Relaxed crystal structures

Zr3Te2I6 (P-3m1), relaxed in r2SCAN+rVV10:
{"group": "P-3m1", "cell": {"a": 7.983, "c": 6.901}, "sites": [["Zr", "3e", 0.5, 0, 0], ["Te", "2d", "1/3", "2/3", 0.2545], ["I", "6i", 0.1646, 0.8354, 0.7468]]}

Zr3Te2Cl6 (P-3m1), no spin, relaxed in r2SCAN+rVV10:
{"group": "P-3m1", "cell": {"a": 7.337, "c": 6.563}, "sites": [["Zr", "3e", 0.5, 0, 0], ["Te", "2d", "1/3", "2/3", 0.2967], ["Cl", "6i", 0.169, 0.831, 0.7819]]}

NbTeI (P31m), relaxed in r2SCAN+rVV10:
{"group": "P31m", "cell": {"a": 6.578, "c": 7.045}, "sites": [["Nb", "3c", 0.2665, 0, 0.5], ["Te", "1a", 0, 0, 0.791], ["Te", "2b", "1/3", "2/3", 0.7171], ["I", "3c", 0.6555, 0, 0.2294]]}

NbTeI (R3m), relaxed in r2SCAN+rVV10:
{"group": "R3m", "cell": {"a": 7.791, "c": 19.96}, "sites": [["Nb", "3a", 0, 0, 0], ["Nb", "9b", 0.1251, 0.8749, 0.857], ["Te", "3a", 0, 0, 0.7508], ["Te", "9b", 0.1542, 0.8458, 0.6084], ["I", "3a", 0, 0, 0.2601], ["I", "9b", 0.1629, 0.8371, 0.1048]]}

TiNb3Te3I5 (R3m), relaxed in r2SCAN+rVV10:
{"group": "R3m", "cell": {"a": 7.735, "c": 20.339}, "sites": [["Ti", "3a", 0, 0, 0], ["Nb", "9b", 0.1254, 0.8746, 0.8544], ["I", "3a", 0, 0, 0.7489], ["Te", "9b", 0.1572, 0.8428, 0.607], ["I", "3a", 0, 0, 0.2561], ["I", "9b", 0.1642, 0.8358, 0.1036]]}

Ti3Fe4SiTe2 (P3m1), relaxed in r2SCAN+rVV10:
{"group": "P3m1", "cell": {"a": 4.04, "c": 10.158}, "sites": [["Si", "1a", 0, 0, 0], ["Fe", "1a", 0, 0, 0.244], ["Ti", "1a", 0, 0, 0.5082], ["Fe", "1c", "2/3", "1/3", 0.0811], ["Te", "1c", "2/3", "1/3", 0.343], ["Fe", "1c", "2/3", "1/3", 0.5883], ["Ti", "1c", "2/3", "1/3", 0.8476], ["Ti", "1b", "1/3", "2/3", 0.1666], ["Te", "1b", "1/3", "2/3", 0.6815], ["Fe", "1b", "1/3", "2/3", 0.9345]]}

MgMo3Te4I4 (R3m), relaxed in r2SCAN+rVV10:
{"group": "R3m", "cell": {"a": 7.514, "c": 21.686}, "sites": [["Mg", "3a", 0, 0, 0], ["Mo", "9b", 0.1245, 0.8755, 0.8237], ["Te", "3a", 0, 0, 0.7266], ["Te", "9b", 0.1696, 0.8304, 0.5744], ["I", "3a", 0, 0, 0.2204], ["I", "9b", 0.1705, 0.8295, 0.0844]]}

TiTa3Te3I5 (R3m), relaxed in r2SCAN+rVV10:
{"group": "R3m", "cell": {"a": 7.701, "c": 20.376}, "sites": [["Ti", "3a", 0, 0, 0], ["Ta", "9b", 0.124, 0.876, 0.8555], ["I", "3a", 0, 0, 0.7487], ["Te", "9b", 0.1564, 0.8436, 0.6076], ["I", "3a", 0, 0, 0.2565], ["I", "9b", 0.164, 0.836, 0.1055]]}

InNb3Te2I6 (P3m1), relaxed in r2SCAN+rVV10:
{"group": "P3m1", "cell": {"a": 7.714, "c": 8.529}, "sites": [["Nb", "3d", 0.5348, 0.4652, 0.5], ["Te", "1c", "2/3", "1/3", 0.7462], ["Te", "1b", "1/3", "2/3", 0.3399], ["I", "3d", 0.1679, 0.8321, 0.6813], ["I", "3d", 0.8344, 0.1656, 0.2855], ["In", "1a", 0, 0, 0.9409]]}

TiNb3Te3I5 (Cm), relaxed in r2SCAN+rVV10:
{"group": "Cm", "cell": {"a": 13.601, "b": 7.697, "c": 8.145, "beta": 124.58}, "sites": [["Ti", "2a", 0, 0, 0], ["Nb", "2a", 0.0176, 0, 0.4451], ["Nb", "4b", 0.2048, 0.1861, 0.4379], ["Te", "2a", 0.2483, 0, 0.7544], ["Te", "4b", 0.4665, 0.2407, 0.1788], ["I", "2a", 0.2376, 0, 0.1822], ["I", "2a", 0.7318, 0, 0.6897], ["I", "2a", 0.7393, 0, 0.2315], ["I", "4b", 0.4764, 0.2521, 0.6943]]}
